Relaxed structures from a DFT study of Re on Ru's site at the coherent twin boundary on (10-12) in Ru (P63/mmc)

They can include metastable forms and reference structures, such as a clean host or a free molecule. Learned potentials proposed many of the starting structures, and made any amorphous part.

A guest at one site (ReRu263), relaxed in r2SCAN:
264
Lattice="8.1128 -6.3332 0 8.1128 6.3332 0 0 0 34.8499" pbc="T T T"
Ru 2.706 -0.401 0.461
Ru 5.41 -0.396 0.461
Ru 8.113 -0.398 0.46
Ru 10.816 -0.396 0.461
Ru 13.519 -0.401 0.461
Ru 8.113 5.936 0.464
Ru 5.405 -4.152 0.984
Ru 10.82 -4.152 0.984
Re 8.113 -4.146 0.98
Ru 5.413 2.186 0.979
Ru 8.113 2.186 0.979
Ru 10.813 2.186 0.979
Ru 4.057 -2.139 2.019
Ru 6.757 -2.14 2.015
Ru 9.468 -2.14 2.015
Ru 12.169 -2.139 2.019
Ru 6.762 4.195 2.017
Ru 9.464 4.195 2.017
Ru 1.359 0.454 2.558
Ru 4.056 0.455 2.56
Ru 6.765 0.458 2.56
Ru 9.461 0.458 2.56
Ru 12.17 0.455 2.56
Ru 14.867 0.454 2.558
Ru 5.408 -3.861 3.618
Ru 8.113 -3.864 3.617
Ru 10.818 -3.861 3.618
Ru 5.408 2.471 3.617
Ru 8.113 2.475 3.617
Ru 10.818 2.471 3.617
Ru 2.706 -1.276 4.117
Ru 5.409 -1.272 4.116
Ru 8.113 -1.274 4.108
Ru 10.817 -1.272 4.116
Ru 13.52 -1.276 4.117
Ru 8.113 5.063 4.111
Ru 1.352 0.719 5.19
Ru 4.056 0.719 5.19
Ru 6.761 0.718 5.189
Ru 9.465 0.718 5.189
Ru 12.17 0.719 5.19
Ru 14.873 0.719 5.19
Ru 4.055 -3.032 5.721
Ru 6.758 -3.031 5.726
Ru 9.468 -3.031 5.726
Ru 12.171 -3.032 5.721
Ru 6.76 3.299 5.721
Ru 9.466 3.299 5.721
Ru 2.704 -1.037 6.694
Ru 5.408 -1.033 6.692
Ru 8.113 -1.035 6.69
Ru 10.817 -1.033 6.692
Ru 13.522 -1.037 6.694
Ru 8.113 5.298 6.69
Ru 8.113 -4.638 7.333
Ru 2.704 1.692 7.333
Ru 5.408 1.692 7.331
Ru 8.113 1.691 7.33
Ru 10.817 1.692 7.331
Ru 13.522 1.692 7.333
Ru 4.056 -2.748 8.641
Ru 6.761 -2.749 8.642
Ru 9.465 -2.749 8.642
Ru 12.17 -2.748 8.641
Ru 1.351 -0.159 8.642
Ru 4.057 -0.159 8.642
Ru 6.76 -0.159 8.642
Ru 9.465 -0.159 8.642
Ru 12.169 -0.159 8.642
Ru 14.874 -0.159 8.642
Ru 6.761 3.585 8.642
Ru 9.465 3.585 8.642
Ru 8.113 -4.639 9.951
Ru 2.704 1.694 9.951
Ru 5.409 1.694 9.951
Ru 8.113 1.693 9.951
Ru 10.817 1.694 9.951
Ru 13.522 1.694 9.951
Ru 2.704 -1.036 10.592
Ru 5.408 -1.036 10.592
Ru 8.113 -1.035 10.592
Ru 10.817 -1.036 10.592
Ru 13.521 -1.036 10.592
Ru 8.113 5.298 10.592
Ru 4.056 -3.033 11.56
Ru 6.761 -3.033 11.561
Ru 9.465 -3.033 11.561
Ru 12.169 -3.033 11.56
Ru 6.761 3.3 11.56
Ru 9.465 3.3 11.56
Ru 1.352 0.719 12.092
Ru 4.056 0.719 12.092
Ru 6.761 0.719 12.092
Ru 9.465 0.719 12.092
Ru 12.169 0.719 12.092
Ru 14.874 0.719 12.092
Ru 2.704 -1.271 13.17
Ru 5.409 -1.271 13.171
Ru 8.113 -1.271 13.171
Ru 10.817 -1.271 13.171
Ru 13.521 -1.271 13.17
Ru 8.113 5.062 13.171
Ru 5.408 -3.86 13.665
Ru 8.113 -3.86 13.665
Ru 10.817 -3.86 13.665
Ru 5.409 2.473 13.665
Ru 8.113 2.473 13.665
Ru 10.817 2.473 13.665
Ru 1.352 0.455 14.722
Ru 4.056 0.455 14.722
Ru 6.761 0.455 14.722
Ru 9.465 0.455 14.722
Ru 12.169 0.455 14.722
Ru 14.873 0.455 14.722
Ru 4.056 -2.138 15.263
Ru 6.761 -2.138 15.263
Ru 9.465 -2.138 15.263
Ru 12.169 -2.138 15.263
Ru 6.761 4.195 15.263
Ru 9.465 4.195 15.263
Ru 5.409 -4.147 16.3
Ru 8.113 -4.147 16.3
Ru 10.817 -4.147 16.3
Ru 5.409 2.187 16.3
Ru 8.113 2.187 16.3
Ru 10.817 2.187 16.3
Ru 2.704 -0.397 16.819
Ru 5.409 -0.397 16.819
Ru 8.113 -0.397 16.819
Ru 10.817 -0.397 16.819
Ru 13.521 -0.397 16.819
Ru 8.113 5.936 16.819
Ru 4.056 -2.417 17.886
Ru 6.761 -2.417 17.886
Ru 9.465 -2.417 17.886
Ru 12.169 -2.417 17.886
Ru 6.761 3.916 17.886
Ru 9.465 3.916 17.886
Ru 6.761 -5.001 18.405
Ru 9.465 -5.001 18.405
Ru 4.056 1.332 18.405
Ru 6.761 1.332 18.405
Ru 9.465 1.332 18.405
Ru 12.169 1.332 18.405
Ru 2.704 -0.676 19.442
Ru 5.409 -0.676 19.442
Ru 8.113 -0.676 19.442
Ru 10.817 -0.676 19.442
Ru 13.521 -0.676 19.442
Ru 8.113 5.657 19.442
Ru 5.409 -3.269 19.982
Ru 8.113 -3.269 19.982
Ru 10.817 -3.269 19.982
Ru 5.409 3.064 19.982
Ru 8.113 3.064 19.982
Ru 10.817 3.064 19.982
Ru 1.352 1.045 21.04
Ru 4.056 1.045 21.04
Ru 6.761 1.045 21.04
Ru 9.465 1.045 21.04
Ru 12.169 1.045 21.04
Ru 14.874 1.045 21.04
Ru 4.056 -1.544 21.534
Ru 6.761 -1.544 21.534
Ru 9.465 -1.544 21.534
Ru 12.169 -1.544 21.534
Ru 6.761 4.79 21.534
Ru 9.465 4.79 21.534
Ru 5.409 -3.534 22.613
Ru 8.113 -3.533 22.613
Ru 10.817 -3.534 22.613
Ru 5.409 2.8 22.613
Ru 8.113 2.8 22.613
Ru 10.817 2.8 22.613
Ru 8.113 -6.115 23.144
Ru 2.704 0.218 23.144
Ru 5.409 0.218 23.144
Ru 8.113 0.218 23.144
Ru 10.817 0.218 23.144
Ru 13.521 0.218 23.144
Ru 4.056 -1.779 24.113
Ru 6.761 -1.779 24.113
Ru 9.465 -1.779 24.113
Ru 12.169 -1.779 24.113
Ru 6.761 4.554 24.113
Ru 9.465 4.554 24.113
Ru 6.76 -4.508 24.754
Ru 9.465 -4.508 24.754
Ru 4.056 1.825 24.753
Ru 6.761 1.825 24.753
Ru 9.465 1.825 24.753
Ru 12.169 1.825 24.753
Ru 5.409 -2.656 26.063
Ru 8.113 -2.656 26.063
Ru 10.817 -2.656 26.063
Ru 2.704 -0.067 26.063
Ru 5.409 -0.067 26.062
Ru 8.113 -0.067 26.062
Ru 10.817 -0.067 26.062
Ru 13.521 -0.067 26.063
Ru 5.409 3.677 26.063
Ru 8.113 3.677 26.063
Ru 10.817 3.677 26.063
Ru 8.113 6.266 26.062
Ru 6.761 -4.509 27.372
Ru 9.465 -4.509 27.372
Ru 4.057 1.824 27.372
Ru 6.761 1.824 27.372
Ru 9.465 1.824 27.372
Ru 12.169 1.824 27.372
Ru 4.056 -1.78 28.013
Ru 6.761 -1.78 28.014
Ru 9.465 -1.78 28.014
Ru 12.17 -1.78 28.013
Ru 6.761 4.554 28.014
Ru 9.465 4.554 28.014
Ru 8.113 -6.116 28.981
Ru 2.706 0.218 28.981
Ru 5.409 0.217 28.982
Ru 8.113 0.219 28.982
Ru 10.817 0.217 28.982
Ru 13.52 0.218 28.981
Ru 5.409 -3.533 29.512
Ru 8.113 -3.534 29.514
Ru 10.816 -3.533 29.512
Ru 5.408 2.799 29.515
Ru 8.113 2.8 29.514
Ru 10.818 2.799 29.515
Ru 4.056 -1.545 30.59
Ru 6.761 -1.543 30.593
Ru 9.465 -1.543 30.593
Ru 12.17 -1.545 30.59
Ru 6.761 4.789 30.593
Ru 9.465 4.789 30.593
Ru 1.35 1.044 31.082
Ru 4.057 1.042 31.088
Ru 6.76 1.046 31.087
Ru 9.466 1.046 31.087
Ru 12.169 1.042 31.088
Ru 14.876 1.044 31.082
Ru 5.409 -3.27 32.144
Ru 8.113 -3.27 32.144
Ru 10.817 -3.27 32.144
Ru 5.407 3.062 32.145
Ru 8.113 3.064 32.144
Ru 10.818 3.062 32.145
Ru 2.705 -0.681 32.685
Ru 5.405 -0.673 32.682
Ru 8.113 -0.678 32.687
Ru 10.82 -0.673 32.682
Ru 13.521 -0.681 32.685
Ru 8.113 5.66 32.688
Ru 6.758 -4.999 33.724
Ru 9.468 -4.999 33.724
Ru 4.055 1.331 33.724
Ru 6.762 1.33 33.722
Ru 9.464 1.33 33.722
Ru 12.171 1.331 33.724
Ru 4.057 -2.419 34.243
Ru 6.764 -2.414 34.24
Ru 9.461 -2.414 34.24
Ru 12.168 -2.419 34.243
Ru 6.759 3.912 34.239
Ru 9.467 3.912 34.239

A guest at one site (ReRu263), relaxed in r2SCAN:
264
Lattice="8.1128 -6.3332 0 8.1128 6.3332 0 0 0 34.8499" pbc="T T T"
Ru 2.7 -0.398 0.461
Ru 5.405 -0.393 0.455
Re 8.113 -0.397 0.461
Ru 10.821 -0.393 0.455
Ru 13.526 -0.398 0.461
Ru 8.113 5.935 0.462
Ru 5.409 -4.148 0.98
Ru 8.113 -4.148 0.981
Ru 10.817 -4.148 0.98
Ru 5.406 2.188 0.981
Ru 8.113 2.186 0.976
Ru 10.819 2.188 0.981
Ru 4.057 -2.138 2.017
Ru 6.764 -2.144 2.022
Ru 9.461 -2.144 2.022
Ru 12.169 -2.138 2.017
Ru 6.758 4.196 2.021
Ru 9.468 4.196 2.021
Ru 1.35 0.455 2.56
Ru 4.058 0.454 2.559
Ru 6.756 0.452 2.556
Ru 9.469 0.452 2.556
Ru 12.168 0.454 2.559
Ru 14.875 0.455 2.56
Ru 5.406 -3.864 3.622
Ru 8.113 -3.859 3.616
Ru 10.82 -3.864 3.622
Ru 5.407 2.478 3.618
Ru 8.113 2.468 3.614
Ru 10.819 2.478 3.618
Ru 2.705 -1.27 4.111
Ru 5.408 -1.271 4.112
Ru 8.113 -1.271 4.113
Ru 10.817 -1.271 4.112
Ru 13.52 -1.27 4.111
Ru 8.113 5.06 4.111
Ru 1.353 0.717 5.191
Ru 4.056 0.721 5.19
Ru 6.763 0.718 5.194
Ru 9.463 0.718 5.194
Ru 12.169 0.721 5.19
Ru 14.873 0.717 5.191
Ru 4.056 -3.033 5.725
Ru 6.761 -3.034 5.722
Ru 9.464 -3.034 5.722
Ru 12.17 -3.033 5.725
Ru 6.76 3.299 5.721
Ru 9.465 3.299 5.721
Ru 2.705 -1.036 6.69
Ru 5.408 -1.037 6.692
Ru 8.113 -1.035 6.69
Ru 10.817 -1.037 6.692
Ru 13.521 -1.036 6.69
Ru 8.113 5.295 6.69
Ru 8.113 -4.64 7.332
Ru 2.704 1.694 7.333
Ru 5.408 1.694 7.333
Ru 8.113 1.695 7.333
Ru 10.818 1.694 7.333
Ru 13.522 1.694 7.333
Ru 4.057 -2.748 8.641
Ru 6.761 -2.748 8.642
Ru 9.465 -2.748 8.642
Ru 12.169 -2.748 8.641
Ru 1.351 -0.159 8.64
Ru 4.057 -0.159 8.641
Ru 6.761 -0.159 8.641
Ru 9.465 -0.159 8.641
Ru 12.169 -0.159 8.641
Ru 14.875 -0.159 8.64
Ru 6.76 3.584 8.641
Ru 9.465 3.584 8.641
Ru 8.113 -4.641 9.951
Ru 2.705 1.693 9.952
Ru 5.409 1.693 9.951
Ru 8.113 1.693 9.951
Ru 10.817 1.693 9.951
Ru 13.521 1.693 9.952
Ru 2.704 -1.035 10.591
Ru 5.408 -1.036 10.591
Ru 8.113 -1.036 10.591
Ru 10.817 -1.035 10.591
Ru 13.522 -1.035 10.591
Ru 8.113 5.298 10.591
Ru 4.056 -3.033 11.56
Ru 6.761 -3.033 11.56
Ru 9.465 -3.033 11.56
Ru 12.169 -3.033 11.56
Ru 6.761 3.3 11.56
Ru 9.465 3.3 11.56
Ru 1.352 0.719 12.091
Ru 4.056 0.719 12.091
Ru 6.761 0.719 12.092
Ru 9.465 0.719 12.092
Ru 12.169 0.719 12.091
Ru 14.874 0.719 12.091
Ru 2.704 -1.271 13.17
Ru 5.409 -1.271 13.17
Ru 8.113 -1.271 13.17
Ru 10.817 -1.271 13.17
Ru 13.521 -1.271 13.17
Ru 8.113 5.062 13.17
Ru 5.409 -3.86 13.664
Ru 8.113 -3.86 13.664
Ru 10.817 -3.86 13.664
Ru 5.409 2.473 13.664
Ru 8.113 2.473 13.664
Ru 10.817 2.473 13.664
Ru 1.352 0.455 14.722
Ru 4.056 0.454 14.722
Ru 6.761 0.455 14.722
Ru 9.465 0.455 14.722
Ru 12.169 0.454 14.722
Ru 14.873 0.455 14.722
Ru 4.056 -2.138 15.263
Ru 6.761 -2.139 15.263
Ru 9.465 -2.139 15.263
Ru 12.169 -2.138 15.263
Ru 6.761 4.195 15.263
Ru 9.465 4.195 15.263
Ru 5.409 -4.147 16.3
Ru 8.113 -4.147 16.3
Ru 10.817 -4.147 16.3
Ru 5.409 2.187 16.3
Ru 8.113 2.187 16.3
Ru 10.817 2.187 16.3
Ru 2.704 -0.397 16.819
Ru 5.409 -0.397 16.819
Ru 8.113 -0.397 16.819
Ru 10.817 -0.397 16.819
Ru 13.521 -0.397 16.819
Ru 8.113 5.936 16.819
Ru 4.056 -2.417 17.886
Ru 6.761 -2.417 17.885
Ru 9.465 -2.417 17.885
Ru 12.169 -2.417 17.886
Ru 6.761 3.916 17.885
Ru 9.465 3.916 17.885
Ru 6.761 -5.001 18.405
Ru 9.465 -5.001 18.405
Ru 4.056 1.332 18.405
Ru 6.761 1.332 18.405
Ru 9.465 1.332 18.405
Ru 12.169 1.332 18.405
Ru 2.704 -0.677 19.442
Ru 5.409 -0.677 19.442
Ru 8.113 -0.676 19.442
Ru 10.817 -0.677 19.442
Ru 13.521 -0.677 19.442
Ru 8.113 5.657 19.442
Ru 5.409 -3.27 19.982
Ru 8.113 -3.269 19.982
Ru 10.817 -3.27 19.982
Ru 5.409 3.064 19.982
Ru 8.113 3.064 19.982
Ru 10.817 3.064 19.982
Ru 1.352 1.045 21.04
Ru 4.056 1.045 21.04
Ru 6.761 1.045 21.04
Ru 9.465 1.045 21.04
Ru 12.169 1.045 21.04
Ru 14.874 1.045 21.04
Ru 4.056 -1.544 21.534
Ru 6.761 -1.544 21.534
Ru 9.465 -1.544 21.534
Ru 12.169 -1.544 21.534
Ru 6.761 4.789 21.534
Ru 9.465 4.789 21.534
Ru 5.409 -3.534 22.613
Ru 8.113 -3.534 22.613
Ru 10.817 -3.534 22.613
Ru 5.409 2.799 22.613
Ru 8.113 2.799 22.613
Ru 10.817 2.799 22.613
Ru 8.113 -6.115 23.144
Ru 2.704 0.218 23.144
Ru 5.408 0.218 23.144
Ru 8.113 0.218 23.144
Ru 10.817 0.218 23.144
Ru 13.521 0.218 23.144
Ru 4.056 -1.78 24.113
Ru 6.761 -1.779 24.113
Ru 9.465 -1.779 24.113
Ru 12.169 -1.78 24.113
Ru 6.761 4.554 24.113
Ru 9.465 4.554 24.113
Ru 6.76 -4.508 24.754
Ru 9.465 -4.508 24.754
Ru 4.056 1.825 24.754
Ru 6.761 1.825 24.754
Ru 9.465 1.825 24.754
Ru 12.169 1.825 24.754
Ru 5.408 -2.656 26.063
Ru 8.113 -2.656 26.063
Ru 10.817 -2.656 26.063
Ru 2.704 -0.067 26.063
Ru 5.409 -0.067 26.063
Ru 8.113 -0.068 26.063
Ru 10.817 -0.067 26.063
Ru 13.522 -0.067 26.063
Ru 5.409 3.677 26.063
Ru 8.113 3.677 26.063
Ru 10.817 3.677 26.063
Ru 8.113 6.265 26.063
Ru 6.76 -4.509 27.373
Ru 9.465 -4.509 27.373
Ru 4.057 1.824 27.373
Ru 6.761 1.824 27.372
Ru 9.465 1.824 27.372
Ru 12.169 1.824 27.373
Ru 4.056 -1.78 28.014
Ru 6.761 -1.779 28.012
Ru 9.465 -1.779 28.012
Ru 12.17 -1.78 28.014
Ru 6.762 4.555 28.014
Ru 9.464 4.555 28.014
Ru 8.113 -6.113 28.984
Ru 2.705 0.219 28.983
Ru 5.409 0.219 28.98
Ru 8.113 0.217 28.982
Ru 10.817 0.219 28.98
Ru 13.521 0.219 28.983
Ru 5.409 -3.535 29.512
Ru 8.113 -3.534 29.515
Ru 10.817 -3.535 29.512
Ru 5.409 2.8 29.511
Ru 8.113 2.799 29.515
Ru 10.817 2.8 29.511
Ru 4.055 -1.546 30.594
Ru 6.757 -1.547 30.59
Ru 9.469 -1.547 30.59
Ru 12.171 -1.546 30.594
Ru 6.76 4.789 30.593
Ru 9.465 4.789 30.593
Ru 1.351 1.046 31.088
Ru 4.057 1.043 31.087
Ru 6.76 1.044 31.087
Ru 9.466 1.044 31.087
Ru 12.168 1.043 31.087
Ru 14.875 1.046 31.088
Ru 5.408 -3.27 32.14
Ru 8.113 -3.265 32.149
Ru 10.817 -3.27 32.14
Ru 5.406 3.067 32.141
Ru 8.113 3.062 32.146
Ru 10.819 3.067 32.141
Ru 2.704 -0.676 32.686
Ru 5.408 -0.678 32.684
Ru 8.113 -0.672 32.684
Ru 10.818 -0.678 32.684
Ru 13.521 -0.676 32.686
Ru 8.113 5.654 32.686
Ru 6.764 -5.006 33.723
Ru 9.462 -5.006 33.723
Ru 4.057 1.33 33.724
Ru 6.753 1.33 33.724
Ru 9.472 1.33 33.724
Ru 12.169 1.33 33.724
Ru 4.057 -2.418 34.242
Ru 6.759 -2.418 34.246
Ru 9.467 -2.418 34.246
Ru 12.169 -2.418 34.242
Ru 6.762 3.914 34.244
Ru 9.464 3.914 34.244
